Relaxed structures from a DFT study of these cases:
- a 2-atom Cu cluster on bare monoclinic ZrO2(-111)
- a single Cu adatom on bare monoclinic ZrO2(-111)
- a 3-atom Cu cluster on bare monoclinic ZrO2(-111)
- a 4-atom Cu cluster on bare monoclinic ZrO2(-111)
- a 5-atom Cu cluster on bare monoclinic ZrO2(-111)
- a 6-atom Cu cluster on bare monoclinic ZrO2(-111)

They can include metastable forms and reference structures, such as a clean host or a free molecule. Learned potentials proposed many of the starting structures, and made any amorphous part.

A slab (Cu2O72Zr36), relaxed in r2SCAN+rVV10 with the first 36 atoms held:
110
Lattice="11.9703 0 0 -4.9808 11.1149 0 0 0 27.3" pbc="T T F"
O 8.003 3.232 2
O 2.352 6.937 2
O -3.298 10.642 2
O 10.682 0.442 2.446
O 5.032 4.147 2.446
O -0.619 7.852 2.446
O 4.436 0.532 2.537
O -1.214 4.237 2.537
O 5.106 7.942 2.537
O 8.232 0.659 2.926
Zr 9.528 2.347 2.899
O 2.582 4.364 2.926
Zr 3.877 6.052 2.899
O -3.069 8.069 2.926
Zr -1.773 9.757 2.899
O 1.8 2.027 3.142
O 8.12 5.732 3.142
O 2.47 9.437 3.142
Zr 3.832 2.599 3.155
Zr -1.819 6.304 3.155
Zr 4.501 10.009 3.155
Zr 6.307 0.128 3.431
Zr 0.589 0.353 3.428
Zr 0.657 3.833 3.431
Zr 6.909 4.058 3.428
Zr 6.976 7.538 3.431
Zr 1.258 7.762 3.428
O 5.876 2.143 3.948
O 0.226 5.848 3.948
O 6.546 9.553 3.948
O -0.562 2.257 4.149
O 5.758 5.962 4.149
O 0.108 9.667 4.149
O 8.593 3.098 4.498
O 2.943 6.803 4.498
O -2.708 10.508 4.498
O 3.781 2.966 5.134
O -1.874 6.669 5.145
O 4.447 10.389 5.125
O 6.689 0.221 5.51
O 1.046 3.923 5.511
O 7.368 7.615 5.511
O 0.239 0.306 5.738
O 6.57 4.019 5.735
O 0.909 7.717 5.739
Zr 5.542 2.074 6.045
Zr 6.215 9.475 6.05
Zr -0.114 5.781 6.052
O 4.249 0.476 6.203
O -1.4 4.173 6.176
O 4.915 7.878 6.159
Zr -0.276 2.291 6.294
Zr 6.045 6.004 6.287
Zr 0.39 9.709 6.298
Zr 8.626 3.621 6.518
Zr 2.967 7.329 6.514
Zr -2.688 10.998 6.514
O 9.759 1.723 6.649
O 4.092 5.44 6.617
O -1.555 9.131 6.609
Zr 8.445 0.126 6.74
Zr 2.803 3.854 6.741
Zr -2.853 7.548 6.776
O 1.796 1.888 7.055
O 8.101 5.603 7.093
O 2.433 9.314 7.067
O 7.306 1.999 7.288
O 1.643 5.697 7.295
O -3.998 9.386 7.273
O 5.147 10.267 7.634
O 4.575 2.963 7.652
O -1.088 6.632 7.69
O -0.184 2.918 8.31
O 6.079 6.567 8.301
O 0.409 10.22 8.329
O 3.253 7.359 8.649
O 8.96 3.647 8.661
O -2.349 11.048 8.676
O 2.471 3.773 8.839
O 8.113 0.075 8.853
O -3.172 7.511 8.884
O 0.134 0.227 9.201
Zr 1.501 1.812 9.278
Zr 7.708 2.087 9.364
Zr 7.766 5.588 9.381
Zr 2.04 5.777 9.374
Zr 2.094 9.263 9.38
Zr -3.644 9.525 9.428
Zr 4.539 3.359 9.623
O 6.576 3.907 9.621
Zr 5.168 10.741 9.599
Zr -1.125 6.997 9.679
O 0.896 7.571 9.658
O 5.795 1.574 9.899
Zr -1.167 3.537 9.903
Zr 5.129 7.298 9.897
O 6.424 9.016 9.912
Zr -0.491 11.029 9.938
O 0.15 5.208 9.986
O 9.576 1.672 10.266
O 3.363 1.834 10.3
O 3.92 5.396 10.256
O 3.972 9.171 10.34
O -2.326 5.447 10.36
O -1.692 8.996 10.376
O 6.66 6.41 10.796
O 1.024 10.103 10.819
O 0.327 2.47 10.857
Cu 1 0.862 11.767
Cu -2.647 10.139 11.819

A slab (Cu2O72Zr36), relaxed in r2SCAN+rVV10 with the first 36 atoms held:
110
Lattice="11.9703 0 0 -4.9808 11.1149 0 0 0 27.3" pbc="T T F"
O 8.003 3.232 2
O 2.352 6.937 2
O -3.298 10.642 2
O 10.682 0.442 2.446
O 5.032 4.147 2.446
O -0.619 7.852 2.446
O 4.436 0.532 2.537
O -1.214 4.237 2.537
O 5.106 7.942 2.537
O 8.232 0.659 2.926
Zr 9.528 2.347 2.899
O 2.582 4.364 2.926
Zr 3.877 6.052 2.899
O -3.069 8.069 2.926
Zr -1.773 9.757 2.899
O 1.8 2.027 3.142
O 8.12 5.732 3.142
O 2.47 9.437 3.142
Zr 3.832 2.599 3.155
Zr -1.819 6.304 3.155
Zr 4.501 10.009 3.155
Zr 6.307 0.128 3.431
Zr 0.589 0.353 3.428
Zr 0.657 3.833 3.431
Zr 6.909 4.058 3.428
Zr 6.976 7.538 3.431
Zr 1.258 7.762 3.428
O 5.876 2.143 3.948
O 0.226 5.848 3.948
O 6.546 9.553 3.948
O -0.562 2.257 4.149
O 5.758 5.962 4.149
O 0.108 9.667 4.149
O 8.593 3.098 4.498
O 2.943 6.803 4.498
O -2.708 10.508 4.498
O 3.771 2.957 5.142
O -1.881 6.652 5.133
O 4.443 10.356 5.142
O 6.693 0.207 5.515
O 1.041 3.905 5.513
O 7.356 7.627 5.508
O 0.249 0.307 5.738
O 6.561 4.006 5.736
O 0.912 7.714 5.736
Zr 5.536 2.069 6.047
Zr 6.205 9.474 6.05
Zr -0.099 5.772 6.056
O 4.255 0.472 6.213
O -1.39 4.173 6.243
O 4.917 7.882 6.228
Zr -0.281 2.286 6.294
Zr 6.048 5.996 6.286
Zr 0.392 9.694 6.292
Zr 8.614 3.604 6.509
Zr 2.956 7.291 6.537
Zr -2.682 11.018 6.508
O 9.727 1.718 6.581
O 4.1 5.427 6.608
O -1.571 9.147 6.588
Zr -2.853 7.541 6.748
Zr 8.447 0.12 6.76
Zr 2.797 3.851 6.773
O 1.781 1.899 7.1
O 8.106 5.593 7.063
O 2.45 9.285 7.087
O 7.293 1.976 7.296
O 1.648 5.679 7.283
O -4.006 9.393 7.295
O -1.09 6.703 7.633
O 4.57 2.946 7.668
O 5.248 10.375 7.672
O -0.288 2.679 8.34
O 6.098 6.524 8.299
O 0.402 10.164 8.324
O 8.902 3.627 8.651
O 3.224 7.314 8.709
O -2.415 11.062 8.652
O 8.107 0.038 8.859
O 2.482 3.764 8.88
O -3.18 7.462 8.856
Zr 1.453 1.811 9.352
Zr 7.673 2.048 9.375
Zr 7.742 5.55 9.382
Zr 2.098 9.221 9.387
Zr -3.613 9.481 9.376
Zr 2.002 5.75 9.492
O 0.013 5.185 9.608
Zr -1.157 6.985 9.623
O 0.241 0.182 9.733
Zr 4.531 3.269 9.651
O 6.561 3.855 9.68
O 0.862 7.547 9.712
Zr 5.18 10.719 9.655
O 5.757 1.514 9.877
Zr -1.258 3.55 9.865
Zr 5.156 7.286 9.888
O 6.436 8.968 9.863
Zr -0.521 10.928 9.924
O 4.126 5.36 10.215
O 9.539 1.657 10.275
O -1.752 9.086 10.267
O 3.302 1.718 10.357
O -2.352 5.442 10.369
O 3.99 9.171 10.351
O 6.693 6.414 10.802
O 1.015 10.066 10.814
O 0.308 2.697 10.863
Cu 1.23 4.063 11.777
Cu 3.077 5.279 11.924

A slab (Cu2O72Zr36), relaxed in r2SCAN+rVV10 with the first 36 atoms held:
110
Lattice="11.9703 0 0 -4.9808 11.1149 0 0 0 27.3" pbc="T T F"
O 8.003 3.232 2
O 2.352 6.937 2
O -3.298 10.642 2
O 10.682 0.442 2.446
O 5.032 4.147 2.446
O -0.619 7.852 2.446
O 4.436 0.532 2.537
O -1.214 4.237 2.537
O 5.106 7.942 2.537
O 8.232 0.659 2.926
Zr 9.528 2.347 2.899
O 2.582 4.364 2.926
Zr 3.877 6.052 2.899
O -3.069 8.069 2.926
Zr -1.773 9.757 2.899
O 1.8 2.027 3.142
O 8.12 5.732 3.142
O 2.47 9.437 3.142
Zr 3.832 2.599 3.155
Zr -1.819 6.304 3.155
Zr 4.501 10.009 3.155
Zr 6.307 0.128 3.431
Zr 0.589 0.353 3.428
Zr 0.657 3.833 3.431
Zr 6.909 4.058 3.428
Zr 6.976 7.538 3.431
Zr 1.258 7.762 3.428
O 5.876 2.143 3.948
O 0.226 5.848 3.948
O 6.546 9.553 3.948
O -0.562 2.257 4.149
O 5.758 5.962 4.149
O 0.108 9.667 4.149
O 8.593 3.098 4.498
O 2.943 6.803 4.498
O -2.708 10.508 4.498
O 3.779 2.981 5.125
O -1.868 6.675 5.133
O 4.445 10.376 5.144
O 6.699 0.205 5.51
O 1.04 3.926 5.509
O 7.366 7.629 5.51
O 0.239 0.308 5.739
O 6.559 4.011 5.737
O 0.92 7.724 5.734
Zr 5.546 2.065 6.05
Zr -0.107 5.779 6.045
Zr 6.207 9.486 6.052
O 4.246 0.469 6.155
O -1.401 4.182 6.2
O 4.92 7.88 6.174
Zr -0.279 2.3 6.298
Zr 6.044 5.996 6.293
Zr 0.395 9.71 6.286
Zr 8.614 3.59 6.513
Zr 2.977 7.327 6.518
Zr -2.683 11.035 6.514
O 9.748 1.721 6.61
O -1.557 9.145 6.618
Zr 2.796 3.831 6.739
O 4.111 5.427 6.651
Zr -2.847 7.559 6.74
Zr 8.448 0.138 6.775
O 1.765 1.905 7.067
O 8.118 5.593 7.054
O 2.452 9.308 7.094
O 7.304 1.977 7.272
O 1.657 5.704 7.288
O -4.006 9.403 7.294
O 4.48 2.857 7.634
O -1.076 6.665 7.652
O 5.232 10.334 7.69
O -0.255 2.823 8.326
O 6.138 6.628 8.308
O 0.433 10.284 8.297
O -2.394 11.065 8.648
O 8.955 3.64 8.675
O 3.316 7.351 8.66
O -3.178 7.479 8.839
O 8.13 0.103 8.883
O 2.466 3.782 8.853
O 6.456 3.935 9.195
Zr 7.823 5.519 9.278
Zr 1.427 1.856 9.38
Zr 7.658 2.117 9.425
Zr 2.061 5.793 9.362
Zr 2.119 9.297 9.381
Zr -3.609 9.482 9.372
Zr 4.503 3.334 9.598
Zr -1.108 7.069 9.621
O 0.928 7.616 9.608
O 0.228 0.165 9.653
Zr 5.198 10.704 9.678
O 5.758 1.609 9.914
Zr -1.157 3.626 9.937
O 0.151 5.284 9.904
Zr 5.155 7.244 9.902
Zr -0.521 11.005 9.895
O 6.474 8.917 9.991
O 3.305 1.762 10.338
O 3.931 5.379 10.264
O -2.283 5.542 10.299
O -1.728 9.102 10.254
O 9.611 1.585 10.379
O 3.996 9.153 10.36
O 0.355 2.694 10.818
O 1.011 10.117 10.795
O 6.653 6.174 10.856
Cu 8.668 2.722 11.809
Cu 7.33 4.561 11.763

A slab (Cu2O72Zr36), relaxed in r2SCAN+rVV10 with the first 36 atoms held:
110
Lattice="11.9703 0 0 -4.9808 11.1149 0 0 0 27.3" pbc="T T F"
O 8.003 3.232 2
O 2.352 6.937 2
O -3.298 10.642 2
O 10.682 0.442 2.446
O 5.032 4.147 2.446
O -0.619 7.852 2.446
O 4.436 0.532 2.537
O -1.214 4.237 2.537
O 5.106 7.942 2.537
O 8.232 0.659 2.926
Zr 9.528 2.347 2.899
O 2.582 4.364 2.926
Zr 3.877 6.052 2.899
O -3.069 8.069 2.926
Zr -1.773 9.757 2.899
O 1.8 2.027 3.142
O 8.12 5.732 3.142
O 2.47 9.437 3.142
Zr 3.832 2.599 3.155
Zr -1.819 6.304 3.155
Zr 4.501 10.009 3.155
Zr 6.307 0.128 3.431
Zr 0.589 0.353 3.428
Zr 0.657 3.833 3.431
Zr 6.909 4.058 3.428
Zr 6.976 7.538 3.431
Zr 1.258 7.762 3.428
O 5.876 2.143 3.948
O 0.226 5.848 3.948
O 6.546 9.553 3.948
O -0.562 2.257 4.149
O 5.758 5.962 4.149
O 0.108 9.667 4.149
O 8.593 3.098 4.498
O 2.943 6.803 4.498
O -2.708 10.508 4.498
O 3.774 2.948 5.141
O -1.879 6.664 5.142
O 4.44 10.361 5.132
O 6.688 0.217 5.507
O 1.043 3.911 5.514
O 7.362 7.609 5.512
O 0.242 0.305 5.735
O 6.569 4.013 5.738
O 0.911 7.712 5.736
Zr -0.114 5.775 6.047
Zr 5.536 2.063 6.05
Zr 6.221 9.477 6.055
O 4.247 0.473 6.225
O -1.396 4.178 6.21
O 4.93 7.88 6.24
Zr -0.277 2.284 6.291
Zr 6.041 5.992 6.294
Zr 0.399 9.702 6.286
Zr 8.62 3.61 6.508
Zr 2.965 7.31 6.509
Zr -2.694 10.997 6.537
O 9.731 1.737 6.589
O 4.078 5.422 6.581
O -1.548 9.132 6.61
Zr 8.449 0.132 6.746
Zr 2.798 3.825 6.759
Zr -2.852 7.558 6.772
O 1.782 1.875 7.087
O 8.103 5.604 7.1
O 2.457 9.298 7.063
O 7.295 1.984 7.295
O 1.644 5.681 7.295
O -4.003 9.385 7.281
O 5.23 10.406 7.633
O 4.578 2.961 7.673
O -1.081 6.646 7.669
O -0.263 2.764 8.321
O 6.037 6.395 8.336
O 0.451 10.239 8.297
O 3.257 7.331 8.649
O 8.89 3.653 8.651
O -2.424 11.018 8.709
O 8.123 0.055 8.855
O 2.458 3.744 8.857
O -3.165 7.473 8.879
Zr 1.431 1.814 9.387
Zr 7.69 2.073 9.375
Zr 7.776 5.519 9.351
Zr 2.026 5.754 9.374
Zr 2.094 9.258 9.382
Zr -3.652 9.457 9.491
O 6.334 8.893 9.607
Zr 5.164 10.694 9.622
O 0.192 0.14 9.704
Zr 4.513 3.312 9.654
O 6.561 3.891 9.724
Zr -1.116 6.976 9.651
O 0.913 7.564 9.666
O 5.771 1.562 9.872
Zr -1.188 3.52 9.923
O 0.112 5.223 9.885
Zr 5.063 7.255 9.864
Zr -0.491 10.993 9.888
O -1.512 9.066 10.219
O 9.551 1.679 10.268
O 3.323 1.763 10.35
O 3.891 5.362 10.277
O -2.345 5.424 10.354
O 3.971 9.149 10.369
O 0.348 2.656 10.813
O 1.048 10.119 10.802
O 6.63 6.403 10.862
Cu 7.56 7.766 11.776
Cu -2.56 8.98 11.908

A slab (Cu2O72Zr36), relaxed in PBEsol with the first 36 atoms held:
110
Lattice="11.9703 0 0 -4.9808 11.1149 0 0 0 27.3" pbc="T T F"
O 8.003 3.232 2
O 2.352 6.937 2
O -3.298 10.642 2
O 10.682 0.442 2.446
O 5.032 4.147 2.446
O -0.619 7.852 2.446
O 4.436 0.532 2.537
O -1.214 4.237 2.537
O 5.106 7.942 2.537
O 8.232 0.659 2.926
Zr 9.528 2.347 2.899
O 2.582 4.364 2.926
Zr 3.877 6.052 2.899
O -3.069 8.069 2.926
Zr -1.773 9.757 2.899
O 1.8 2.027 3.142
O 8.12 5.732 3.142
O 2.47 9.437 3.142
Zr 3.832 2.599 3.155
Zr -1.819 6.304 3.155
Zr 4.501 10.009 3.155
Zr 6.307 0.128 3.431
Zr 0.589 0.353 3.428
Zr 0.657 3.833 3.431
Zr 6.909 4.058 3.428
Zr 6.976 7.538 3.431
Zr 1.258 7.762 3.428
O 5.876 2.143 3.948
O 0.226 5.848 3.948
O 6.546 9.553 3.948
O -0.562 2.257 4.149
O 5.758 5.962 4.149
O 0.108 9.667 4.149
O 8.593 3.098 4.498
O 2.943 6.803 4.498
O -2.708 10.508 4.498
O 3.774 2.968 5.119
O -1.872 6.664 5.128
O 4.441 10.365 5.138
O 6.693 0.204 5.503
O 1.034 3.923 5.502
O 7.36 7.627 5.504
O 0.24 0.305 5.728
O 6.559 4.008 5.726
O 0.92 7.721 5.724
Zr 5.541 2.057 6.036
Zr -0.114 5.77 6.031
Zr 6.201 9.479 6.038
O 4.242 0.465 6.156
O -1.404 4.178 6.199
O 4.918 7.875 6.177
Zr -0.28 2.299 6.286
Zr 6.044 5.994 6.281
Zr 0.395 9.707 6.274
Zr 8.606 3.584 6.506
Zr 2.97 7.322 6.509
Zr -2.69 11.03 6.506
O 9.744 1.719 6.593
O 4.107 5.426 6.63
O -1.56 9.143 6.603
Zr 2.794 3.833 6.732
Zr -2.849 7.56 6.733
Zr 8.447 0.14 6.767
O 8.112 5.589 7.042
O 1.759 1.901 7.057
O 2.445 9.304 7.082
O 7.302 1.972 7.258
O 1.656 5.7 7.272
O -4.006 9.398 7.278
O 4.48 2.866 7.613
O -1.078 6.672 7.629
O 5.229 10.342 7.667
O -0.262 2.813 8.309
O 6.132 6.609 8.294
O 0.428 10.277 8.28
O 3.307 7.345 8.646
O -2.406 11.059 8.634
O 8.946 3.632 8.659
O 2.457 3.774 8.833
O -3.186 7.471 8.82
O 8.123 0.094 8.863
O 6.453 3.919 9.193
Zr 7.817 5.506 9.26
Zr 2.059 5.787 9.339
Zr -3.612 9.476 9.35
Zr 1.416 1.844 9.356
Zr 7.654 2.11 9.409
Zr 2.112 9.286 9.356
O 0.223 0.151 9.645
Zr 4.494 3.325 9.573
Zr -1.113 7.062 9.592
O 0.923 7.605 9.592
Zr 5.191 10.692 9.651
O 5.753 1.601 9.901
Zr -1.158 3.624 9.912
O 0.146 5.279 9.882
Zr 5.152 7.234 9.877
Zr -0.523 10.997 9.869
O 6.466 8.908 9.96
O 3.925 5.367 10.231
O -1.731 9.092 10.22
O 3.302 1.755 10.3
O -2.282 5.535 10.263
O 3.993 9.145 10.324
O 9.6 1.568 10.353
O 0.348 2.687 10.79
O 6.64 6.17 10.836
O 0.999 10.101 10.768
Cu 7.348 4.576 11.726
Cu 8.687 2.745 11.761

A slab (Cu2O72Zr36), relaxed in rev-vdW-DF2 with the first 36 atoms held:
110
Lattice="11.9703 0 0 -4.9808 11.1149 0 0 0 27.3" pbc="T T F"
O 8.003 3.232 2
O 2.352 6.937 2
O -3.298 10.642 2
O 10.682 0.442 2.446
O 5.032 4.147 2.446
O -0.619 7.852 2.446
O 4.436 0.532 2.537
O -1.214 4.237 2.537
O 5.106 7.942 2.537
O 8.232 0.659 2.926
Zr 9.528 2.347 2.899
O 2.582 4.364 2.926
Zr 3.877 6.052 2.899
O -3.069 8.069 2.926
Zr -1.773 9.757 2.899
O 1.8 2.027 3.142
O 8.12 5.732 3.142
O 2.47 9.437 3.142
Zr 3.832 2.599 3.155
Zr -1.819 6.304 3.155
Zr 4.501 10.009 3.155
Zr 6.307 0.128 3.431
Zr 0.589 0.353 3.428
Zr 0.657 3.833 3.431
Zr 6.909 4.058 3.428
Zr 6.976 7.538 3.431
Zr 1.258 7.762 3.428
O 5.876 2.143 3.948
O 0.226 5.848 3.948
O 6.546 9.553 3.948
O -0.562 2.257 4.149
O 5.758 5.962 4.149
O 0.108 9.667 4.149
O 8.593 3.098 4.498
O 2.943 6.803 4.498
O -2.708 10.508 4.498
O 3.774 2.978 5.134
O -1.874 6.671 5.143
O 4.44 10.374 5.152
O 6.701 0.207 5.518
O 1.041 3.926 5.517
O 7.368 7.629 5.519
O 0.916 7.721 5.746
O 0.236 0.305 5.75
O 6.557 4.009 5.75
Zr 5.543 2.063 6.058
Zr -0.111 5.776 6.054
Zr 6.203 9.484 6.059
O 4.241 0.465 6.169
O -1.406 4.178 6.216
O 4.915 7.877 6.188
Zr -0.278 2.302 6.313
Zr 6.046 5.999 6.307
Zr 0.396 9.711 6.3
Zr 8.606 3.583 6.53
Zr 2.968 7.319 6.532
Zr -2.69 11.027 6.529
O 9.746 1.717 6.623
O -1.558 9.139 6.631
O 4.109 5.423 6.661
Zr 8.446 0.133 6.796
Zr 2.795 3.825 6.761
Zr -2.849 7.552 6.763
O 1.762 1.9 7.085
O 8.113 5.589 7.076
O 2.447 9.304 7.11
O 7.297 1.971 7.299
O 1.649 5.696 7.312
O -4.012 9.395 7.318
O 4.483 2.85 7.659
O -1.077 6.655 7.677
O 5.231 10.327 7.71
O 6.126 6.619 8.335
O 0.424 10.277 8.326
O -0.262 2.817 8.354
O 8.952 3.635 8.704
O 3.312 7.347 8.682
O -2.392 11.06 8.669
O 8.123 0.092 8.91
O 2.462 3.772 8.88
O -3.183 7.47 8.869
O 6.452 3.926 9.24
Zr 7.813 5.512 9.317
Zr 1.422 1.849 9.411
Zr 2.056 5.786 9.393
Zr 2.113 9.289 9.412
Zr -3.611 9.477 9.403
Zr 7.661 2.107 9.461
Zr 4.496 3.324 9.633
O 0.919 7.608 9.642
O 0.224 0.158 9.681
Zr -1.116 7.056 9.655
Zr 5.192 10.694 9.707
O 0.147 5.273 9.949
Zr 5.146 7.239 9.939
Zr -0.526 10.995 9.935
O 5.759 1.601 9.961
Zr -1.165 3.61 9.98
O 6.471 8.91 10.027
O 3.921 5.371 10.307
O -2.292 5.529 10.347
O -1.735 9.095 10.299
O 9.612 1.57 10.402
O 3.3 1.752 10.382
O 3.988 9.142 10.402
O 1.007 10.101 10.839
O 0.356 2.682 10.862
O 6.644 6.18 10.899
Cu 8.65 2.726 11.884
Cu 7.316 4.582 11.853

A slab (Cu3O72Zr36, net moment 1 μB), relaxed in r2SCAN+rVV10 with the first 36 atoms held:
111
Lattice="11.9703 0 0 -4.9808 11.1149 0 0 0 27.3" pbc="T T F"
O 8.003 3.232 2
O 2.352 6.937 2
O -3.298 10.642 2
O 10.682 0.442 2.446
O 5.032 4.147 2.446
O -0.619 7.852 2.446
O 4.436 0.532 2.537
O -1.214 4.237 2.537
O 5.106 7.942 2.537
O 8.232 0.659 2.926
Zr 9.528 2.347 2.899
O 2.582 4.364 2.926
Zr 3.877 6.052 2.899
O -3.069 8.069 2.926
Zr -1.773 9.757 2.899
O 1.8 2.027 3.142
O 8.12 5.732 3.142
O 2.47 9.437 3.142
Zr 3.832 2.599 3.155
Zr -1.819 6.304 3.155
Zr 4.501 10.009 3.155
Zr 6.307 0.128 3.431
Zr 0.589 0.353 3.428
Zr 0.657 3.833 3.431
Zr 6.909 4.058 3.428
Zr 6.976 7.538 3.431
Zr 1.258 7.762 3.428
O 5.876 2.143 3.948
O 0.226 5.848 3.948
O 6.546 9.553 3.948
O -0.562 2.257 4.149
O 5.758 5.962 4.149
O 0.108 9.667 4.149
O 8.593 3.098 4.498
O 2.943 6.803 4.498
O -2.708 10.508 4.498
O 3.774 2.949 5.139
O -1.88 6.661 5.144
O 4.439 10.355 5.133
O 6.688 0.214 5.506
O 1.041 3.915 5.513
O 7.363 7.609 5.514
O 0.242 0.303 5.736
O 6.569 4.012 5.737
O 0.911 7.712 5.735
Zr 5.535 2.065 6.048
Zr -0.117 5.778 6.051
Zr 6.222 9.476 6.053
O 4.249 0.474 6.224
O -1.395 4.176 6.218
O 4.93 7.879 6.24
Zr -0.277 2.285 6.289
Zr 6.039 5.993 6.291
Zr 0.396 9.701 6.284
Zr 8.62 3.603 6.505
Zr 2.965 7.309 6.51
Zr -2.693 10.999 6.533
O 9.729 1.731 6.582
O 4.077 5.425 6.58
O -1.553 9.135 6.607
Zr 8.448 0.126 6.749
Zr 2.796 3.828 6.757
Zr -2.847 7.553 6.782
O 1.781 1.881 7.079
O 8.1 5.601 7.1
O 2.452 9.297 7.066
O 7.293 1.977 7.292
O 1.644 5.684 7.296
O -4.003 9.383 7.286
O 5.233 10.397 7.64
O 4.577 2.966 7.67
O -1.08 6.653 7.677
O -0.268 2.745 8.322
O 6.034 6.402 8.336
O 0.442 10.231 8.297
O 8.885 3.636 8.639
O 3.254 7.335 8.652
O -2.425 11.036 8.697
O 8.12 0.05 8.856
O 2.458 3.749 8.855
O -3.167 7.465 8.891
Zr 7.774 5.51 9.332
Zr 1.431 1.819 9.381
Zr 7.69 2.069 9.371
Zr 2.026 5.76 9.376
Zr 2.085 9.255 9.382
Zr -3.645 9.468 9.476
Zr 5.166 10.689 9.628
O 0.199 0.14 9.713
Zr 4.51 3.32 9.652
O 6.561 3.887 9.722
Zr -1.12 6.949 9.681
O 0.906 7.56 9.686
O 6.346 8.896 9.662
O 5.767 1.565 9.86
Zr -1.192 3.506 9.925
O 0.107 5.21 9.864
Zr 5.074 7.263 9.873
Zr -0.49 11.013 9.881
O -1.563 9.101 10.198
O 9.55 1.671 10.27
O 3.323 1.772 10.349
O -2.351 5.386 10.332
O 3.894 5.366 10.275
O 3.964 9.149 10.367
O 0.352 2.656 10.813
O 1.03 10.123 10.799
O 6.641 6.399 10.852
Cu 7.773 7.405 11.95
Cu -2.325 8.687 11.886
Cu -2.489 7.14 13.53

A slab (Cu3O72Zr36, net moment 1 μB), relaxed in r2SCAN+rVV10 with the first 36 atoms held:
111
Lattice="11.9703 0 0 -4.9808 11.1149 0 0 0 27.3" pbc="T T F"
O 8.003 3.232 2
O 2.352 6.937 2
O -3.298 10.642 2
O 10.682 0.442 2.446
O 5.032 4.147 2.446
O -0.619 7.852 2.446
O 4.436 0.532 2.537
O -1.214 4.237 2.537
O 5.106 7.942 2.537
O 8.232 0.659 2.926
Zr 9.528 2.347 2.899
O 2.582 4.364 2.926
Zr 3.877 6.052 2.899
O -3.069 8.069 2.926
Zr -1.773 9.757 2.899
O 1.8 2.027 3.142
O 8.12 5.732 3.142
O 2.47 9.437 3.142
Zr 3.832 2.599 3.155
Zr -1.819 6.304 3.155
Zr 4.501 10.009 3.155
Zr 6.307 0.128 3.431
Zr 0.589 0.353 3.428
Zr 0.657 3.833 3.431
Zr 6.909 4.058 3.428
Zr 6.976 7.538 3.431
Zr 1.258 7.762 3.428
O 5.876 2.143 3.948
O 0.226 5.848 3.948
O 6.546 9.553 3.948
O -0.562 2.257 4.149
O 5.758 5.962 4.149
O 0.108 9.667 4.149
O 8.593 3.098 4.498
O 2.943 6.803 4.498
O -2.708 10.508 4.498
O 3.783 2.971 5.134
O -1.875 6.666 5.146
O 4.448 10.389 5.124
O 6.691 0.221 5.509
O 1.045 3.925 5.51
O 7.368 7.614 5.51
O 0.237 0.307 5.737
O 6.572 4.021 5.734
O 0.909 7.716 5.738
Zr 5.542 2.076 6.044
Zr 6.215 9.476 6.048
Zr -0.114 5.781 6.052
O 4.253 0.477 6.199
O -1.398 4.174 6.18
O 4.915 7.877 6.154
Zr -0.277 2.291 6.294
Zr 6.043 6.007 6.286
Zr 0.389 9.71 6.295
Zr 8.627 3.623 6.518
Zr 2.968 7.329 6.514
Zr -2.687 11.001 6.509
O 4.092 5.441 6.62
O -1.555 9.129 6.602
Zr 8.445 0.125 6.739
O 9.759 1.723 6.651
Zr 2.802 3.853 6.744
Zr -2.852 7.548 6.778
O 1.796 1.891 7.049
O 8.1 5.604 7.099
O 2.431 9.315 7.067
O 7.307 2.002 7.287
O 1.643 5.696 7.296
O -3.998 9.387 7.266
O 5.143 10.259 7.634
O 4.572 2.96 7.653
O -1.086 6.629 7.697
O -0.183 2.92 8.312
O 6.086 6.592 8.299
O 0.407 10.221 8.325
O 3.247 7.361 8.648
O 8.966 3.647 8.662
O -2.338 11.052 8.654
O 2.473 3.772 8.842
O 8.111 0.079 8.851
O -3.158 7.519 8.889
O 0.122 0.234 9.171
Zr 1.504 1.798 9.274
Zr 7.709 2.093 9.359
Zr 7.766 5.596 9.381
Zr 2.039 5.778 9.373
Zr 2.091 9.265 9.376
Zr -3.655 9.542 9.417
Zr 4.537 3.362 9.624
O 6.576 3.914 9.612
Zr 5.165 10.747 9.596
Zr -1.126 6.993 9.686
O 0.891 7.573 9.668
O 5.795 1.583 9.889
Zr -1.163 3.529 9.905
Zr 5.128 7.303 9.899
O 6.426 9.033 9.941
Zr -0.488 11.042 9.932
O 0.147 5.209 9.989
O 9.58 1.674 10.263
O 3.365 1.834 10.312
O 3.921 5.403 10.254
O 3.969 9.172 10.331
O -2.326 5.446 10.358
O -1.721 9.026 10.419
O 6.66 6.417 10.795
O 1.021 10.11 10.812
O 0.342 2.452 10.859
Cu 1.038 0.924 11.848
Cu -2.567 10.103 11.836
Cu -3.255 11.032 13.813
